Relaxed structures: Fm-3m HfO2(111) on P63mc CdBr2(0001) [4H polytype]

4 cells of HfO2(111) on 3 of CdBr2(0001), with [1-10] along [1-100]; the film is strained by −3.0% and −3.0% in the plane and +3.9% along its normal. The learned potential PET-MAD placed the film on the substrate, for up to three pairs of terminations. DFT then relaxed up to 6 Å on each side of the interface, with the rest of the substrate held and the rest of the film rigid, and the same atoms of each slab alone.

The interface (24 Br, 12 Cd, 28 Hf and 56 O atoms), relaxed in r2SCAN+rVV10:
120
Lattice="0 6.9108 0 -5.9849 -3.4554 0 0 0 60.48" pbc="T T F"
Br -3.99 2.3 7.829
Br 0 2.299 7.829
Br -1.995 5.755 7.829
Cd -5.984 1.148 9.389
Cd -1.994 1.148 9.389
Cd -3.989 4.603 9.389
Br -3.99 -0.004 10.95
Br -1.995 3.451 10.95
Br 0 6.907 10.95
Br -3.99 -2.304 14.093
Br -1.995 1.152 14.093
Br 0 4.607 14.093
Cd -1.995 -1.152 15.663
Cd -3.99 2.304 15.663
Cd 0 2.304 15.663
Br -3.99 0 17.234
Br 0 0 17.234
Br -1.995 3.455 17.234
Br -1.995 -1.152 20.399
Br -3.99 2.304 20.399
Br 0 2.304 20.399
Cd -3.99 -2.304 21.97
Cd -1.995 1.152 21.97
Cd 0 4.607 21.97
Br -3.99 0 23.54
Br 0 0 23.54
Br -1.995 3.455 23.54
Br -5.971 1.171 26.684
Br -1.969 1.162 26.686
Br -3.974 4.61 26.683
Cd -5.974 -1.144 28.241
Cd -3.969 2.325 28.244
Cd -1.968 5.764 28.244
Br -5.963 -3.442 29.832
Br -3.973 0.01 29.767
Br -1.973 3.468 29.822
O -3.89 0.079 32.905
O -0.908 1.819 32.863
O -3.878 3.534 32.865
O -0.909 5.248 32.863
Hf -5.888 -3.377 33.704
Hf -2.893 -1.653 33.723
Hf -5.891 0.078 33.723
Hf -2.893 1.809 33.722
O -4.9 -1.664 34.496
O -1.879 0.078 34.499
O -4.9 1.821 34.497
O -1.896 3.534 34.519
O -5.886 -3.377 35.935
O -2.901 -1.641 35.916
O -5.876 0.078 35.918
O -2.901 1.797 35.916
Hf -4.89 -1.65 36.708
Hf -1.897 0.078 36.707
Hf -4.89 1.806 36.708
Hf -1.898 3.533 36.71
O -3.891 0.078 37.502
O -0.904 1.812 37.493
O -3.884 3.533 37.494
O -0.904 5.255 37.493
O -4.889 -1.65 38.968
O -1.897 0.078 38.968
O -4.889 1.805 38.968
O -1.897 3.533 38.968
Hf -3.892 0.078 39.748
Hf -0.9 1.805 39.748
Hf -3.892 3.533 39.748
Hf -0.9 5.261 39.748
O -5.888 -3.378 40.527
O -2.895 -1.65 40.527
O -5.888 0.078 40.527
O -2.895 1.805 40.527
O -3.892 0.078 41.99
O -0.899 1.805 41.99
O -3.892 3.533 41.99
O -0.899 5.261 41.99
Hf -5.887 -3.378 42.769
Hf -2.895 -1.65 42.769
Hf -5.887 0.078 42.769
Hf -2.895 1.805 42.769
O -4.89 -1.65 43.548
O -1.898 0.078 43.548
O -4.89 1.805 43.548
O -1.898 3.533 43.548
O -5.887 -3.378 45.011
O -2.894 -1.65 45.011
O -5.887 0.078 45.011
O -2.894 1.805 45.011
Hf -4.89 -1.65 45.791
Hf -1.897 0.078 45.791
Hf -4.89 1.805 45.791
Hf -1.897 3.533 45.791
O -3.893 0.078 46.57
O -0.9 1.805 46.57
O -3.893 3.533 46.57
O -0.9 5.261 46.57
O -4.889 -1.651 48.041
O -1.897 0.076 48.041
O -4.889 1.804 48.041
O -1.897 3.532 48.041
Hf -3.894 0.076 48.822
Hf -0.902 1.804 48.822
Hf -3.894 3.532 48.822
Hf -0.902 5.259 48.822
O -5.887 -3.379 49.608
O -2.895 -1.651 49.608
O -5.887 0.076 49.608
O -2.895 1.804 49.608
O -3.892 0.078 51.025
O -0.899 1.806 51.025
O -3.892 3.533 51.025
O -0.899 5.261 51.025
Hf -5.889 -3.38 51.804
Hf -2.897 -1.652 51.804
Hf -5.889 0.076 51.804
Hf -2.897 1.803 51.804
O -4.889 -1.649 52.659
O -1.897 0.078 52.659
O -4.889 1.806 52.659
O -1.897 3.534 52.659

The strained slab of Fm-3m HfO2(111) alone (28 Hf and 56 O atoms), relaxed in r2SCAN+rVV10:
84
Lattice="0 6.9108 0 -5.9849 -3.4554 0 0 0 33.6" pbc="T T F"
O -3.891 0.079 6.902
O -0.898 1.806 6.902
O -3.891 3.534 6.902
O -0.898 5.262 6.902
Hf -5.887 -3.377 7.753
Hf -2.894 -1.649 7.753
Hf -5.887 0.078 7.753
Hf -2.894 1.806 7.753
O -4.889 -1.649 8.535
O -1.896 0.078 8.535
O -4.889 1.806 8.535
O -1.896 3.534 8.535
O -5.887 -3.377 9.954
O -2.894 -1.649 9.954
O -5.887 0.079 9.954
O -2.894 1.806 9.954
Hf -4.889 -1.649 10.742
Hf -1.897 0.078 10.742
Hf -4.889 1.806 10.742
Hf -1.897 3.534 10.742
O -3.892 0.079 11.527
O -0.899 1.806 11.527
O -3.892 3.534 11.527
O -0.899 5.262 11.527
O -4.89 -1.649 13
O -1.897 0.079 13
O -4.89 1.807 13
O -1.897 3.535 13
Hf -3.892 0.079 13.779
Hf -0.9 1.807 13.779
Hf -3.892 3.535 13.779
Hf -0.9 5.262 13.779
O -5.888 -3.376 14.558
O -2.895 -1.648 14.558
O -5.888 0.079 14.558
O -2.895 1.807 14.558
O -3.892 0.079 16.021
O -0.9 1.807 16.021
O -3.892 3.535 16.021
O -0.9 5.262 16.021
Hf -5.887 -3.376 16.801
Hf -2.895 -1.649 16.801
Hf -5.887 0.079 16.801
Hf -2.895 1.807 16.801
O -4.89 -1.648 17.58
O -1.898 0.079 17.58
O -4.89 1.807 17.58
O -1.898 3.535 17.58
O -5.887 -3.376 19.043
O -2.895 -1.649 19.043
O -5.887 0.079 19.043
O -2.895 1.807 19.043
Hf -4.89 -1.648 19.822
Hf -1.897 0.079 19.822
Hf -4.89 1.807 19.822
Hf -1.897 3.535 19.822
O -3.893 0.079 20.601
O -0.9 1.807 20.601
O -3.893 3.535 20.601
O -0.9 5.262 20.601
O -4.889 -1.65 22.073
O -1.897 0.078 22.073
O -4.889 1.806 22.073
O -1.897 3.533 22.073
Hf -3.895 0.078 22.853
Hf -0.902 1.805 22.853
Hf -3.895 3.533 22.853
Hf -0.902 5.261 22.853
O -5.888 -3.378 23.639
O -2.895 -1.65 23.639
O -5.888 0.078 23.639
O -2.895 1.805 23.639
O -3.892 0.08 25.056
O -0.9 1.807 25.056
O -3.892 3.535 25.056
O -0.9 5.263 25.056
Hf -5.89 -3.378 25.836
Hf -2.897 -1.651 25.836
Hf -5.89 0.077 25.836
Hf -2.897 1.805 25.836
O -4.89 -1.648 26.691
O -1.897 0.08 26.691
O -4.89 1.808 26.691
O -1.897 3.535 26.691
